Relaxed structures from a DFT study of the reaction GeH4(g) → GeH3* + H* (dissociative adsorption) at the two atoms of one dimer (bare Si and bare Si) on clean Si0.5Ge0.5(001)-2×1

They can include metastable forms and reference structures, such as a clean host or a free molecule. Learned potentials proposed many of the starting structures, and made any amorphous part.

A slab (Ge56H36Si57), relaxed in r2SCAN+rVV10 with the first 64 atoms held:
149
Lattice="15.6879 0 0 0 15.6879 0 0 0 25" pbc="T T F"
H 1.961 0.828 6.032
H 5.883 0.79 6
H 9.805 0.828 6.032
H 13.727 0.79 6
H 1.961 3.094 6.032
H 5.883 3.132 6
H 9.805 3.094 6.032
H 13.727 3.132 6
H 1.961 4.75 6.032
H 5.883 4.75 6.032
H 9.805 4.712 6
H 13.727 4.712 6
H 1.961 7.016 6.032
H 5.883 7.016 6.032
H 9.805 7.054 6
H 13.727 7.054 6
H 1.961 8.634 6
H 5.883 8.634 6
H 9.805 8.634 6
H 13.727 8.672 6.032
H 13.727 10.938 6.032
H 1.961 10.976 6
H 5.883 10.976 6
H 9.805 10.976 6
H 1.961 12.594 6.032
H 5.883 12.594 6.032
H 9.805 12.556 6
H 13.727 12.594 6.032
H 1.961 14.86 6.032
H 5.883 14.86 6.032
H 9.805 14.898 6
H 13.727 14.86 6.032
Si 1.961 1.961 7
Ge 5.883 1.961 7
Si 9.805 1.961 7
Ge 13.727 1.961 7
Si 1.961 5.883 7
Si 5.883 5.883 7
Ge 9.805 5.883 7
Ge 13.727 5.883 7
Ge 1.961 9.805 7
Ge 5.883 9.805 7
Ge 9.805 9.805 7
Si 13.727 9.805 7
Si 1.961 13.727 7
Si 5.883 13.727 7
Ge 9.805 13.727 7
Si 13.727 13.727 7
Si 0 1.961 8.387
Ge 3.922 1.961 8.387
Si 7.844 1.961 8.387
Ge 11.766 1.961 8.387
Ge 0 5.883 8.387
Si 3.922 5.883 8.387
Ge 7.844 5.883 8.387
Ge 11.766 5.883 8.387
Ge 0 9.805 8.387
Si 3.922 9.805 8.387
Si 7.844 9.805 8.387
Si 11.766 9.805 8.387
Ge 0 13.727 8.387
Ge 3.922 13.727 8.387
Si 7.844 13.727 8.387
Si 11.766 13.727 8.387
Si 7.823 0 9.73
Si 3.979 3.947 9.732
Si 7.86 11.764 9.716
Si 11.798 11.766 9.719
Ge 3.908 -0.001 9.817
Si 15.627 0.03 9.757
Ge 7.831 3.893 9.777
Si 11.845 3.923 9.77
Ge 15.646 3.892 9.79
Ge 3.904 7.846 9.763
Si 15.655 7.844 9.764
Ge 7.804 7.872 9.785
Ge 11.764 7.877 9.791
Ge 3.965 11.736 9.779
Si 15.685 11.767 9.764
Ge 11.782 15.656 9.806
Si 1.957 11.741 11.039
Si 9.826 11.765 10.999
Si 1.879 0.029 11.064
Ge 2.025 3.886 11.059
Ge 9.87 3.876 11.073
Si 1.9 7.875 11.056
Si 9.772 7.892 11.09
Si 9.751 15.661 11.069
Si 13.739 0.006 11.235
Si 13.719 3.903 11.243
Ge 13.745 7.869 11.245
Ge 5.963 11.753 11.23
Ge 13.744 11.778 11.206
Ge 5.905 15.68 11.243
Ge 5.872 3.924 11.252
Ge 5.844 7.857 11.274
Si 9.793 13.69 12.349
Si 1.964 1.932 12.422
Si 9.797 1.903 12.411
Ge 1.957 5.905 12.421
Ge 9.82 5.902 12.408
Si 1.949 9.819 12.368
Si 9.8 9.854 12.362
Ge 1.947 13.72 12.385
Si 13.713 1.96 12.608
Si 13.766 13.753 12.625
Ge 5.843 1.954 12.725
Ge 5.892 5.888 12.737
Ge 13.755 5.866 12.698
Ge 5.897 9.816 12.747
Si 13.758 9.826 12.658
Ge 5.916 13.71 12.721
Ge 0.053 1.906 13.931
Ge 11.69 2.102 13.946
Si 0.111 9.746 13.888
Si 3.757 9.902 13.92
Ge 11.668 9.9 13.889
Ge 11.692 13.592 13.876
Si 8.016 13.801 13.945
Ge 7.964 1.822 13.995
Si 3.762 2.031 13.966
Ge 11.669 5.802 14.022
Si 0.108 6.015 14
Si 8.016 9.729 13.957
Si 3.817 13.569 13.959
Si 0.057 13.831 13.953
Ge 3.829 5.761 14.087
Ge 7.972 6.068 14.056
Si 0.954 11.8 14.648
Si 0.962 3.963 14.717
Si 2.904 7.859 14.68
Si 8.889 11.766 14.677
Ge 10.782 15.675 14.735
Ge 8.885 3.939 14.832
Ge 2.933 15.629 14.757
Si 10.819 7.88 14.856
Si 0.669 7.913 15.335
Si 8.489 15.609 15.443
Si 11.195 3.922 15.493
Si 8.512 7.962 15.506
Ge 3.243 11.734 15.498
Ge 11.181 11.754 15.526
Ge 0.532 15.675 15.543
Ge 3.239 3.832 15.59
H 13.58 9.202 16.526
H 11.423 7.981 16.556
H 13.508 6.666 16.767
Ge 12.913 8.001 17.163
H 12.681 8.147 18.658

A slab (Ge56H36Si57), relaxed in r2SCAN+rVV10 with the first 64 atoms held:
149
Lattice="15.6879 0 0 0 15.6879 0 0 0 25" pbc="T T F"
H 1.961 0.828 6.032
H 5.883 0.79 6
H 9.805 0.828 6.032
H 13.727 0.79 6
H 1.961 3.094 6.032
H 5.883 3.132 6
H 9.805 3.094 6.032
H 13.727 3.132 6
H 1.961 4.75 6.032
H 5.883 4.75 6.032
H 9.805 4.712 6
H 13.727 4.712 6
H 1.961 7.016 6.032
H 5.883 7.016 6.032
H 9.805 7.054 6
H 13.727 7.054 6
H 1.961 8.634 6
H 5.883 8.634 6
H 9.805 8.634 6
H 13.727 8.672 6.032
H 13.727 10.938 6.032
H 1.961 10.976 6
H 5.883 10.976 6
H 9.805 10.976 6
H 1.961 12.594 6.032
H 5.883 12.594 6.032
H 9.805 12.556 6
H 13.727 12.594 6.032
H 1.961 14.86 6.032
H 5.883 14.86 6.032
H 9.805 14.898 6
H 13.727 14.86 6.032
Si 1.961 1.961 7
Ge 5.883 1.961 7
Si 9.805 1.961 7
Ge 13.727 1.961 7
Si 1.961 5.883 7
Si 5.883 5.883 7
Ge 9.805 5.883 7
Ge 13.727 5.883 7
Ge 1.961 9.805 7
Ge 5.883 9.805 7
Ge 9.805 9.805 7
Si 13.727 9.805 7
Si 1.961 13.727 7
Si 5.883 13.727 7
Ge 9.805 13.727 7
Si 13.727 13.727 7
Si 0 1.961 8.387
Ge 3.922 1.961 8.387
Si 7.844 1.961 8.387
Ge 11.766 1.961 8.387
Ge 0 5.883 8.387
Si 3.922 5.883 8.387
Ge 7.844 5.883 8.387
Ge 11.766 5.883 8.387
Ge 0 9.805 8.387
Si 3.922 9.805 8.387
Si 7.844 9.805 8.387
Si 11.766 9.805 8.387
Ge 0 13.727 8.387
Ge 3.922 13.727 8.387
Si 7.844 13.727 8.387
Si 11.766 13.727 8.387
Si 7.823 0 9.731
Si 3.971 3.945 9.728
Si 7.857 11.765 9.714
Si 11.796 11.767 9.719
Ge 3.909 -0.001 9.82
Si 15.63 0.03 9.756
Ge 7.827 3.892 9.774
Si 11.837 3.922 9.774
Ge 15.637 3.892 9.79
Ge 3.902 7.846 9.764
Si 15.656 7.844 9.768
Ge 7.825 7.872 9.787
Ge 11.783 7.877 9.788
Ge 3.956 11.739 9.775
Si 15.677 11.766 9.764
Ge 11.782 15.655 9.809
Si 1.95 11.74 11.036
Si 9.822 11.77 10.995
Si 1.881 0.027 11.067
Ge 2.018 3.883 11.055
Ge 9.857 3.873 11.078
Si 1.901 7.874 11.063
Si 9.799 7.889 11.094
Si 9.747 15.656 11.072
Si 13.744 0.006 11.233
Ge 5.865 3.915 11.243
Si 13.712 3.912 11.249
Ge 5.955 11.767 11.22
Ge 13.738 11.771 11.215
Ge 5.908 15.68 11.247
Ge 5.858 7.859 11.262
Ge 13.754 7.868 11.26
Si 1.966 1.932 12.422
Si 9.798 1.898 12.412
Ge 1.957 5.896 12.419
Ge 9.887 5.902 12.417
Si 1.946 9.823 12.37
Si 9.865 9.856 12.354
Ge 1.946 13.716 12.384
Si 9.795 13.687 12.356
Si 13.722 1.961 12.603
Si 13.772 13.754 12.621
Ge 5.841 1.957 12.731
Ge 5.864 5.888 12.716
Ge 13.74 5.866 12.722
Ge 5.866 9.823 12.725
Si 13.743 9.827 12.68
Ge 5.916 13.711 12.73
Ge 0.057 1.909 13.934
Ge 11.701 2.097 13.94
Si 0.107 9.748 13.89
Ge 11.666 9.828 13.948
Si 3.743 9.911 13.931
Si 8.008 9.865 13.893
Ge 11.701 13.601 13.873
Ge 7.964 1.802 14.002
Si 3.761 2.039 13.972
Ge 7.955 5.929 14.031
Si 0.108 6.015 13.996
Si 3.812 13.571 13.96
Si 0.061 13.829 13.954
Si 8.016 13.815 13.962
Ge 3.817 5.768 14.09
Ge 11.67 5.898 14.081
Si 0.962 3.968 14.724
Si 2.882 7.867 14.686
Si 9.034 7.933 14.749
Si 0.951 11.796 14.658
Si 8.98 11.828 14.692
Ge 10.79 15.678 14.733
Ge 8.978 3.869 14.835
Ge 2.931 15.635 14.755
Si 0.65 7.913 15.335
Si 11.241 7.908 15.4
Si 11.266 3.935 15.474
Ge 3.246 11.743 15.511
Ge 11.252 11.756 15.527
Si 8.496 15.61 15.459
Ge 0.534 15.675 15.543
Ge 3.244 3.837 15.6
H 5.611 9.056 16.522
H 5.846 6.587 16.793
H 7.85 8.041 16.826
Ge 6.366 7.945 17.241
H 6.261 8.105 18.748
